Relaxed structures from a DFT study of the fcc Al(111) / 4 atomic planes of bcc Ta(110) / fcc Al(111) junction

They can include metastable forms and reference structures, such as a clean host or a free molecule. Learned potentials proposed many of the starting structures, and made any amorphous part.

The stack (Al58Ta20), relaxed in r2SCAN under constraints:
78
Lattice="5.593 0 0 1.4398 7.2411 0 0 0 44" pbc="T T F"
Al 2.396 0.521 6.5
Al 5.193 0.521 6.5
Al 1.012 2.935 6.5
Al 3.808 2.935 6.5
Al 2.424 5.348 6.5
Al 5.22 5.348 6.5
Al 2.408 2.131 8.827
Al 5.204 2.131 8.827
Al 1.023 4.545 8.827
Al 3.82 4.545 8.827
Al 2.435 6.959 8.827
Al 5.232 6.959 8.827
Al 1.005 1.31 11.161
Al 3.827 1.33 11.165
Al 2.435 3.767 11.164
Al 5.201 3.754 11.16
Al 3.816 6.153 11.201
Al 6.637 6.167 11.207
Al 1.02 2.946 13.36
Al 2.445 0.547 13.479
Al 3.812 2.945 13.516
Al 5.192 5.35 13.49
Al 5.238 0.542 13.648
Al 2.378 5.365 13.658
Al 1.507 0.029 15.928
Al 3.972 1.534 15.913
Al 3.622 4.41 15.918
Al 6.057 5.94 15.943
Al 0.988 3.012 15.969
Ta 5.599 0.866 18.067
Ta 2.543 2.321 18.102
Ta 5.094 3.769 18.113
Ta 2.033 5.213 18.065
Ta 4.528 6.667 18.088
Ta 1.56 0.153 20.332
Ta 4.092 1.596 20.334
Ta 1.022 3.043 20.34
Ta 3.54 4.495 20.338
Ta 6.077 5.94 20.329
Ta 5.615 0.875 22.626
Ta 2.559 2.317 22.63
Ta 5.077 3.771 22.63
Ta 2.016 5.219 22.625
Ta 4.539 6.663 22.621
Ta 1.58 0.147 24.853
Ta 4.099 1.583 24.906
Ta 1.002 3.042 24.872
Ta 3.524 4.484 24.88
Ta 6.07 5.936 24.862
Al 5.646 0.678 27.043
Al 2.466 2.226 27.031
Al 4.963 3.572 27.022
Al 1.874 5.04 27.044
Al 4.503 6.575 26.996
Al 4.204 1.53 29.266
Al 2.889 3.945 29.36
Al 1.452 6.362 29.438
Al 1.401 1.514 29.45
Al 5.678 3.952 29.527
Al 4.25 6.359 29.591
Al 5.609 0.738 31.788
Al 2.837 0.755 31.791
Al 1.466 3.144 31.772
Al 4.233 3.133 31.762
Al 2.839 5.545 31.809
Al 5.666 5.559 31.81
Al 2.845 2.348 34.138
Al 5.641 2.348 34.138
Al 1.46 4.761 34.138
Al 4.257 4.761 34.138
Al 2.872 7.175 34.138
Al 5.669 7.175 34.138
Al 1.444 1.544 36.465
Al 4.24 1.544 36.465
Al 2.856 3.958 36.465
Al 5.652 3.958 36.465
Al 1.471 6.372 36.465
Al 4.268 6.372 36.465

The stack (Al58Ta20), relaxed in r2SCAN under constraints:
78
Lattice="5.593 0 0 1.4398 7.2411 0 0 0 44" pbc="T T F"
Al 2.504 0.607 6.5
Al 5.301 0.607 6.5
Al 1.12 3.02 6.5
Al 3.916 3.02 6.5
Al 2.532 5.434 6.5
Al 5.328 5.434 6.5
Al 2.515 2.217 8.827
Al 5.312 2.217 8.827
Al 1.131 4.631 8.827
Al 3.927 4.631 8.827
Al 2.543 7.044 8.827
Al 5.34 7.044 8.827
Al 1.1 1.415 11.203
Al 3.917 1.43 11.208
Al 2.547 3.831 11.171
Al 5.321 3.81 11.163
Al 3.928 6.252 11.16
Al 6.752 6.268 11.163
Al 5.342 5.446 13.367
Al 2.478 0.603 13.49
Al 1.163 3.046 13.496
Al 2.538 5.451 13.519
Al 5.254 0.636 13.633
Al 3.948 3.051 13.661
Al 5.724 2.571 15.929
Al 2.588 4.058 15.913
Al 2.237 6.928 15.925
Al 3.235 1.253 15.957
Al 5.169 5.582 15.971
Ta 4.835 0.578 18.071
Ta 1.733 2.042 18.097
Ta 4.247 3.474 18.07
Ta 1.185 4.932 18.098
Ta 3.736 6.385 18.129
Ta 3.282 1.308 20.336
Ta 5.797 2.767 20.336
Ta 2.739 4.21 20.338
Ta 5.267 5.658 20.346
Ta 2.186 7.113 20.347
Ta 4.811 0.598 22.635
Ta 1.753 2.035 22.625
Ta 4.266 3.488 22.627
Ta 1.201 4.938 22.636
Ta 3.737 6.38 22.636
Ta 5.8 2.763 24.845
Ta 3.259 1.326 24.898
Ta 2.759 4.213 24.874
Ta 5.284 5.673 24.906
Ta 2.203 7.105 24.873
Al 4.848 0.641 27.013
Al 1.708 2.206 27.045
Al 4.372 3.571 27.003
Al 3.792 6.571 27.045
Al 1.348 5.072 27.058
Al 5.531 6.045 29.3
Al 2.776 1.22 29.356
Al 1.338 3.646 29.448
Al 5.553 1.251 29.496
Al 2.722 6.051 29.468
Al 4.128 3.649 29.604
Al 1.343 0.436 31.771
Al 4.119 0.422 31.767
Al 2.722 2.828 31.813
Al 5.546 2.844 31.814
Al 1.337 5.263 31.798
Al 4.156 5.285 31.807
Al 1.343 2.046 34.146
Al 4.14 2.046 34.146
Al 2.755 4.46 34.146
Al 5.552 4.46 34.146
Al 1.371 6.874 34.146
Al 4.167 6.874 34.146
Al 2.739 1.243 36.473
Al 5.535 1.243 36.473
Al 1.354 3.657 36.473
Al 4.151 3.657 36.473
Al 2.766 6.07 36.473
Al 5.563 6.07 36.473

The stack (Al58Ta20), relaxed in r2SCAN under constraints:
78
Lattice="5.593 0 0 1.4398 7.2411 0 0 0 44" pbc="T T F"
Al 2.795 1.603 6.5
Al 5.592 1.603 6.5
Al 1.411 4.017 6.5
Al 4.207 4.017 6.5
Al 2.823 6.43 6.5
Al 5.619 6.43 6.5
Al 1.394 0.8 8.827
Al 4.191 0.8 8.827
Al 2.807 3.213 8.827
Al 5.603 3.213 8.827
Al 1.422 5.627 8.827
Al 4.219 5.627 8.827
Al 2.801 0.013 11.204
Al 5.569 0.002 11.195
Al 1.427 2.41 11.175
Al 4.199 2.392 11.171
Al 2.808 4.831 11.154
Al 5.635 4.845 11.156
Al 4.222 4.029 13.367
Al 2.796 6.436 13.447
Al 5.636 1.633 13.509
Al 1.427 4.028 13.522
Al 5.582 6.444 13.614
Al 2.833 1.62 13.69
Al 4.592 0.961 15.933
Al 1.42 2.503 15.919
Al 6.644 5.382 15.919
Al 3.539 6.865 15.941
Al 4.007 3.871 15.967
Ta 0.484 0.182 18.091
Ta 2.981 1.637 18.059
Ta 5.502 3.078 18.108
Ta 2.456 4.528 18.105
Ta 5 5.981 18.079
Ta 4.523 0.907 20.332
Ta 1.467 2.35 20.337
Ta 3.985 3.802 20.342
Ta 6.506 5.247 20.338
Ta 3.446 6.694 20.333
Ta 0.469 0.181 22.623
Ta 2.989 1.628 22.627
Ta 5.523 3.072 22.632
Ta 2.446 4.526 22.633
Ta 4.982 5.971 22.627
Ta 4.536 0.907 24.859
Ta 1.485 2.36 24.89
Ta 3.997 3.802 24.874
Ta 6.493 5.257 24.902
Ta 3.426 6.697 24.854
Al 0.504 0.258 26.994
Al 3.138 1.753 27.048
Al 5.604 3.24 27.026
Al 2.496 4.574 27.028
Al 4.931 6.115 27.046
Al 1.972 2.775 29.329
Al 6.266 5.193 29.289
Al 3.407 0.36 29.447
Al 4.78 2.769 29.499
Al 3.474 5.207 29.465
Al 0.609 0.361 29.601
Al 2.024 1.179 31.804
Al 4.79 1.167 31.807
Al 3.402 3.573 31.765
Al 6.226 3.584 31.758
Al 2.031 5.965 31.797
Al 4.853 5.984 31.794
Al 0.609 1.96 34.137
Al 3.406 1.96 34.137
Al 2.022 4.373 34.137
Al 4.818 4.373 34.137
Al 3.434 6.787 34.137
Al 6.23 6.787 34.137
Al 0.598 0.349 36.464
Al 3.395 0.349 36.464
Al 2.01 2.763 36.464
Al 4.807 2.763 36.464
Al 3.422 5.177 36.464
Al 6.219 5.177 36.464

The stack (Al59Ta20), relaxed in r2SCAN under constraints:
79
Lattice="5.593 0 0 1.4398 7.2411 0 0 0 44" pbc="T T F"
Al 2.396 0.521 6.5
Al 5.193 0.521 6.5
Al 1.012 2.935 6.5
Al 3.808 2.935 6.5
Al 2.424 5.348 6.5
Al 5.22 5.348 6.5
Al 2.408 2.131 8.827
Al 5.204 2.131 8.827
Al 1.023 4.545 8.827
Al 3.82 4.545 8.827
Al 2.435 6.959 8.827
Al 5.232 6.959 8.827
Al 1.013 1.328 11.175
Al 3.816 1.341 11.166
Al 5.224 3.749 11.181
Al 2.413 3.754 11.179
Al 3.835 6.139 11.18
Al 6.621 6.162 11.191
Al 2.399 0.535 13.476
Al 5.184 0.528 13.523
Al 0.994 2.962 13.526
Al 3.802 2.951 13.511
Al 2.444 5.361 13.546
Al 5.234 5.361 13.561
Al 2.329 2.024 15.771
Al 2.598 7.078 15.803
Al 4.923 2.299 15.886
Al 5.619 6.774 15.947
Al 1.122 4.341 15.967
Al 3.749 4.707 15.963
Ta 3.065 0.254 18.196
Ta 5.888 1.547 18.196
Ta 2.746 3.146 18.173
Ta 5.213 4.511 18.229
Ta 2.066 5.907 18.164
Ta 4.225 2.346 20.439
Ta 6.176 6.701 20.439
Ta 1.684 0.903 20.457
Ta 1.143 3.798 20.459
Ta 3.666 5.25 20.459
Ta 3.225 0.171 22.736
Ta 5.729 1.633 22.74
Ta 2.685 3.074 22.736
Ta 5.198 4.524 22.735
Ta 2.117 5.976 22.738
Ta 1.668 0.902 24.983
Ta 4.175 2.344 25.004
Ta 1.125 3.796 24.968
Ta 3.678 5.247 24.965
Ta 6.205 6.69 25.016
Al 3.17 0.148 27.14
Al 5.657 1.479 27.134
Al 5.171 4.46 27.105
Al 2.53 2.971 27.158
Al 2.178 5.849 27.156
Al 3.661 1.943 29.444
Al 6.404 6.766 29.392
Al 0.852 1.951 29.612
Al 2.225 4.359 29.555
Al 3.602 6.754 29.571
Al 5.022 4.359 29.709
Al 2.229 1.147 31.874
Al 4.997 1.136 31.866
Al 3.604 3.541 31.913
Al 0.839 3.554 31.915
Al 2.217 5.978 31.9
Al 5.038 5.996 31.904
Al 0.808 0.348 34.244
Al 3.604 0.348 34.244
Al 2.22 2.762 34.244
Al 5.016 2.762 34.244
Al 3.632 5.176 34.244
Al 6.428 5.176 34.244
Al 0.819 1.958 36.571
Al 3.616 1.958 36.571
Al 2.231 4.372 36.571
Al 5.028 4.372 36.571
Al 3.643 6.786 36.571
Al 6.44 6.786 36.571

The stack (Al59Ta20), relaxed in r2SCAN under constraints:
79
Lattice="5.593 0 0 1.4398 7.2411 0 0 0 44" pbc="T T F"
Al 2.795 1.603 6.5
Al 5.592 1.603 6.5
Al 1.411 4.017 6.5
Al 4.207 4.017 6.5
Al 2.823 6.43 6.5
Al 5.619 6.43 6.5
Al 1.394 0.8 8.827
Al 4.191 0.8 8.827
Al 2.807 3.213 8.827
Al 5.603 3.213 8.827
Al 1.422 5.627 8.827
Al 4.219 5.627 8.827
Al 5.586 0.007 11.19
Al 1.418 2.415 11.177
Al 4.22 2.428 11.167
Al 2.816 4.84 11.182
Al 5.628 4.833 11.183
Al 4.239 7.226 11.182
Al 2.809 1.626 13.479
Al 5.592 1.616 13.524
Al 1.402 4.05 13.531
Al 4.211 4.04 13.516
Al 2.849 6.45 13.547
Al 5.64 6.446 13.558
Al 1.566 0.939 15.797
Al 2.738 3.125 15.787
Al 4.585 0.613 15.942
Al 5.325 3.377 15.896
Al 1.538 5.431 15.984
Al 4.165 5.801 15.955
Ta 3.515 1.394 18.195
Ta 0.745 2.692 18.203
Ta 3.183 4.278 18.175
Ta 5.638 5.661 18.234
Ta 2.501 7.04 18.171
Ta 5.176 0.597 20.443
Ta 4.671 3.493 20.445
Ta 2.127 2.039 20.458
Ta 1.586 4.94 20.465
Ta 4.108 6.389 20.465
Ta 3.664 1.319 22.736
Ta 0.589 2.772 22.735
Ta 3.127 4.22 22.742
Ta 5.64 5.669 22.745
Ta 2.574 7.108 22.744
Ta 5.19 0.597 24.978
Ta 2.113 2.054 24.99
Ta 4.655 3.496 24.974
Ta 1.604 4.943 24.985
Ta 4.117 6.405 25.021
Al 3.686 1.39 27.121
Al 3.248 4.379 27.126
Al 1.152 0.083 27.157
Al 0.649 2.965 27.153
Al 5.774 5.796 27.159
Al 4.182 6.653 29.38
Al 1.378 1.821 29.529
Al 5.538 4.24 29.524
Al 1.387 6.669 29.563
Al 4.172 1.841 29.671
Al 2.74 4.241 29.69
Al 1.355 0.212 31.898
Al 4.127 0.201 31.897
Al 2.748 2.622 31.93
Al 5.572 2.637 31.927
Al 1.349 5.053 31.907
Al 4.178 5.061 31.894
Al 2.74 1.017 34.257
Al 5.537 1.017 34.257
Al 1.356 3.431 34.257
Al 4.153 3.431 34.257
Al 2.768 5.844 34.257
Al 5.565 5.844 34.257
Al 1.345 1.82 36.584
Al 4.141 1.82 36.584
Al 2.757 4.234 36.584
Al 5.553 4.234 36.584
Al 1.372 6.648 36.584
Al 4.169 6.648 36.584

One of the parted halves (Al29Ta20), relaxed in r2SCAN with the first 12 atoms held:
49
Lattice="5.593 0 0 1.4398 7.2411 0 0 0 44" pbc="T T F"
Al 2.795 1.603 6.5
Al 5.592 1.603 6.5
Al 1.411 4.017 6.5
Al 4.207 4.017 6.5
Al 2.823 6.43 6.5
Al 5.619 6.43 6.5
Al 1.394 0.8 8.827
Al 4.191 0.8 8.827
Al 2.807 3.213 8.827
Al 5.603 3.213 8.827
Al 1.422 5.627 8.827
Al 4.219 5.627 8.827
Al 2.801 0.009 11.207
Al 1.428 2.411 11.167
Al 4.2 2.392 11.165
Al 2.803 4.836 11.158
Al 5.631 4.848 11.162
Al 7.01 7.238 11.199
Al 4.213 4.028 13.359
Al 5.641 1.631 13.489
Al 1.418 4.026 13.515
Al 2.792 6.436 13.473
Al 5.575 6.442 13.645
Al 2.841 1.62 13.663
Al 4.682 1.036 15.929
Al 1.541 2.563 15.912
Al 1.185 5.442 15.913
Al 3.642 6.941 15.936
Al 4.147 3.979 15.966
Ta 0.624 0.329 18.084
Ta 3.125 1.779 18.059
Ta 5.658 3.225 18.102
Ta 2.614 4.676 18.102
Ta 5.152 6.124 18.066
Ta 4.675 1.057 20.322
Ta 1.616 2.497 20.326
Ta 4.137 3.949 20.328
Ta 6.657 5.4 20.328
Ta 3.598 6.842 20.321
Ta 0.62 0.328 22.618
Ta 3.144 1.774 22.619
Ta 5.67 3.224 22.622
Ta 2.603 4.673 22.621
Ta 5.128 6.125 22.621
Ta 4.68 1.055 24.778
Ta 1.617 2.501 24.78
Ta 4.136 3.951 24.782
Ta 6.659 5.395 24.78
Ta 3.591 6.844 24.779

One of the parted halves (Al30), relaxed in r2SCAN with the first 12 atoms held:
30
Lattice="5.593 0 0 1.4398 7.2411 0 0 0 44" pbc="T T F"
Al 0.609 1.96 34.137
Al 3.406 1.96 34.137
Al 2.022 4.373 34.137
Al 4.818 4.373 34.137
Al 3.434 6.787 34.137
Al 6.23 6.787 34.137
Al 0.598 0.349 36.464
Al 3.395 0.349 36.464
Al 2.01 2.763 36.464
Al 4.807 2.763 36.464
Al 3.422 5.177 36.464
Al 6.219 5.177 36.464
Al 0.637 1.981 27.082
Al 3.433 1.98 27.083
Al 2.049 4.395 27.082
Al 4.845 4.394 27.082
Al 3.461 6.808 27.082
Al 6.257 6.808 27.082
Al 0.625 0.362 29.447
Al 3.422 0.363 29.449
Al 2.037 2.776 29.448
Al 4.834 2.776 29.449
Al 3.45 5.19 29.449
Al 6.246 5.19 29.448
Al 2.015 1.162 31.794
Al 4.812 1.161 31.794
Al 3.427 3.575 31.795
Al 6.224 3.576 31.794
Al 2.043 5.988 31.794
Al 4.84 5.989 31.795
